Relaxed surfaces of As2GaIn (F-43m)

Miller indices refer to the conventional cell with roughly a = 11.7 Å. A slab's termination, or an adsorbate's site, needn't be the most stable one. Unless it was free, the lattice is the bulk crystal's, which may come from another functional.

A (110) slab (24 As, 12 Ga and 12 In atoms), relaxed in r2SCAN+rVV10 with the first 16 atoms held:
48
Lattice="8.3045 0 0 0 11.7443 0 0 0 24.8035" pbc="T T F"
As 2.159 2.936 11.322
As 6.145 2.936 11.322
In 0 4.396 11.417
Ga 4.152 4.399 11.398
Ga 0 10.271 11.412
In 4.152 10.268 11.394
As 1.993 8.808 11.488
As 6.311 8.808 11.488
As 4.152 0 13.481
In 2.065 1.476 13.481
In 6.24 1.476 13.481
As 4.152 5.872 13.481
As 0 5.989 13.481
Ga 2.069 7.345 13.481
Ga 6.235 7.345 13.481
As 0 11.627 13.481
As 1.938 8.816 6.958
As 6.366 8.816 6.958
As 2.204 2.601 7.096
As 6.101 2.601 7.096
In 0 3.871 7.634
In 4.152 10.021 7.593
Ga 4.152 3.867 7.817
Ga 0 10.013 7.787
As 0 5.871 9.248
In 2.077 7.418 9.218
In 6.228 7.418 9.218
Ga 2.085 1.498 9.302
Ga 6.219 1.498 9.302
As 4.152 5.782 9.332
As 0 0.07 9.443
As 4.152 0.156 9.363
As 1.991 8.809 15.475
As 6.314 8.809 15.475
Ga 0 10.272 15.536
As 2.157 3.029 15.602
As 6.148 3.029 15.602
Ga 4.152 4.487 15.598
In 0 4.525 15.731
In 4.152 10.293 15.66
Ga 2.11 1.1 17.065
Ga 6.194 1.1 17.065
In 2.047 6.939 17.274
In 6.257 6.939 17.274
As 0 11.654 17.586
As 4.152 5.545 17.821
As 4.152 0.003 17.876
As 0 5.653 18.156

A (110) slab (24 As, 12 Ga and 12 In atoms), relaxed in r2SCAN+rVV10:
48
Lattice="8.3045 0 0 0 11.7443 0 0 0 26.9626" pbc="T T F"
As 1.915 8.865 7.005
As 6.389 8.865 7.005
In 4.152 9.91 7.66
Ga 0 9.998 7.856
As 0 5.596 8.789
As 4.152 5.662 9.094
In 2.024 7.192 9.153
In 6.281 7.192 9.153
As 4.152 0.235 9.301
As 0 0.077 9.539
Ga 2.088 1.35 9.928
Ga 6.217 1.35 9.928
In 0 4.736 11.2
Ga 4.152 4.712 11.306
As 2.151 3.192 11.418
As 6.153 3.192 11.418
As 1.977 8.758 11.379
As 6.327 8.758 11.379
In 4.152 10.208 11.41
Ga 0 10.197 11.536
As 4.152 0.032 13.481
In 2.064 1.564 13.481
In 6.241 1.564 13.481
As 4.152 6.005 13.481
As 0 6.084 13.481
Ga 2.071 7.452 13.481
Ga 6.234 7.452 13.481
As 0 11.685 13.481
Ga 0 10.197 15.427
As 2.151 3.192 15.545
As 6.153 3.192 15.545
As 1.977 8.758 15.583
As 6.327 8.758 15.583
In 4.152 10.208 15.552
Ga 4.152 4.712 15.657
In 0 4.736 15.762
Ga 2.088 1.35 17.035
Ga 6.217 1.35 17.035
As 0 0.077 17.423
As 4.152 0.235 17.661
In 2.024 7.192 17.81
In 6.281 7.192 17.81
As 4.152 5.662 17.868
As 0 5.596 18.173
Ga 0 9.998 19.107
In 4.152 9.91 19.303
As 1.915 8.865 19.957
As 6.389 8.865 19.957

A (100) slab (16 As, 8 Ga and 8 In atoms), relaxed in r2SCAN+rVV10 with the first 12 atoms held:
32
Lattice="8.3045 0 0 0 8.3045 0 0 0 26.0875" pbc="T T F"
As 1.993 2.159 11.582
As 6.311 2.159 11.582
As 1.993 6.145 11.582
As 6.311 6.145 11.582
In 2.088 0 13.042
In 6.217 0 13.042
Ga 2.069 4.152 13.045
Ga 6.235 4.152 13.045
As 0 4.152 14.401
As 0 0 14.518
As 4.152 4.152 14.518
As 4.152 0 14.636
In 6.282 4.152 8.186
As 3.807 4.152 8.265
As 4.332 0 8.398
Ga 2.046 0 8.496
As 0.412 4.152 8.675
As 8.064 0 8.766
In 4.14 2.144 10.035
In 4.14 6.16 10.035
Ga 0.01 2.134 10.156
Ga 0.01 6.171 10.156
In 0.01 2.102 16.045
Ga 4.146 2.093 15.978
In 0.01 6.203 16.045
Ga 4.146 6.212 15.978
Ga 6.081 0 17.615
As 2.215 1.703 17.557
As 6.092 2.302 17.578
As 6.092 6.002 17.578
As 2.215 6.602 17.557
In 2.254 4.152 17.887

A (331) slab (32 As, 16 Ga and 16 In atoms), relaxed in r2SCAN+rVV10 with the first 26 atoms held:
64
Lattice="8.3045 0 0 4.1522 18.0992 0 0 0 24.1933" pbc="T T F"
As 6.145 16.651 10.126
As 10.464 16.651 10.126
As 4.152 7.507 10.234
As 8.304 7.621 10.207
Ga 2.083 3.339 11.216
Ga 6.221 3.339 11.216
In 4.152 12.373 11.208
Ga 8.304 12.38 11.225
As 4.152 2.019 11.527
As 8.304 1.905 11.554
As 6.311 10.974 11.635
As 10.298 10.974 11.635
Ga 4.152 6.662 12.559
In 8.304 6.663 12.577
In 6.24 15.726 12.562
In 10.369 15.726 12.562
As 2.159 5.22 12.82
As 6.145 5.22 12.82
As 8.304 14.175 12.928
As 4.152 14.289 12.901
In 4.152 0.942 13.902
Ga 8.304 0.949 13.919
Ga 6.235 10.007 13.91
Ga 10.374 10.007 13.91
As 4.152 8.573 14.248
As 8.304 8.687 14.221
As 4.152 0.404 7.026
As 6.374 9.795 7.166
As 10.235 9.795 7.166
As 8.304 0.43 7.352
In 2.116 1.866 7.495
In 6.189 1.866 7.495
In 4.152 11.073 7.471
Ga 8.304 11.148 7.646
As 4.152 13.412 8.616
As 2.174 4.145 8.77
As 6.13 4.145 8.77
In 8.304 5.524 8.835
As 8.304 13.303 8.822
Ga 6.222 14.606 8.942
Ga 10.387 14.606 8.942
Ga 4.152 5.489 9.002
In 4.152 0.041 9.727
Ga 8.304 0.048 9.821
In 6.218 9.118 9.768
In 10.391 9.118 9.768
As 6.133 17.656 14.248
As 10.476 17.656 14.248
Ga 8.304 13.011 15.222
In 2.127 4.074 15.34
In 6.177 4.074 15.34
In 4.152 13.05 15.343
As 8.304 2.578 15.697
As 6.329 11.632 15.699
As 10.28 11.632 15.699
As 4.152 2.55 15.925
Ga 6.196 15.991 16.064
Ga 10.413 15.991 16.064
Ga 4.152 7.03 16.163
In 8.304 7.084 16.289
As 8.304 14.981 16.785
As 4.152 15.138 17.055
As 2.203 6.061 17.153
As 6.102 6.061 17.153

A (311) slab (24 As, 12 Ga and 12 In atoms), relaxed in r2SCAN+rVV10 with the first 16 atoms held:
48
Lattice="8.3045 0 0 -4.1522 13.7714 0 0 0 23.7488" pbc="T T F"
As 4.152 7.562 10.711
As 0 7.512 10.817
As 1.993 0.701 10.853
As 6.311 0.701 10.853
Ga 0 4.999 11.261
In 4.152 5.015 11.272
In -2.065 11.897 11.252
In 2.065 11.897 11.252
As 1.993 4.307 12.552
As 6.311 4.307 12.552
As 4.152 11.268 12.588
As 0 11.217 12.694
Ga 2.069 1.88 13.026
Ga 6.235 1.88 13.026
In 4.152 8.75 13.033
Ga 0 8.768 13.038
As 5.202 0.106 7.047
As 5.406 7.179 7.148
As 2.879 7.17 7.15
As 3.54 13.751 7.332
In 2.126 4.866 8.048
In 0.119 11.649 7.979
In 6.141 4.877 8.071
Ga 4.026 11.578 8.256
As -2.123 10.602 8.884
As 4.13 3.595 8.988
As -0.015 3.755 9.043
As 2.106 10.373 9.044
In 4.198 1.028 9.397
Ga 2.125 7.941 9.448
Ga -2.144 8.067 9.404
Ga -0.051 1.179 9.485
As 4.17 1.129 14.213
As -0.016 1.379 14.247
As -1.964 8.09 14.354
As 1.97 8.19 14.372
Ga 0.002 12.379 14.905
In 4.186 12.639 14.911
In 6.333 5.434 14.981
In 2.075 5.628 14.981
Ga -2.823 9.866 15.806
Ga 3.502 2.777 15.892
Ga 2.916 9.913 15.856
In 0.861 2.879 16.239
As -1.96 12.028 16.329
As 1.996 12.065 16.308
As 4.214 4.973 16.412
As 0.03 5.276 16.636
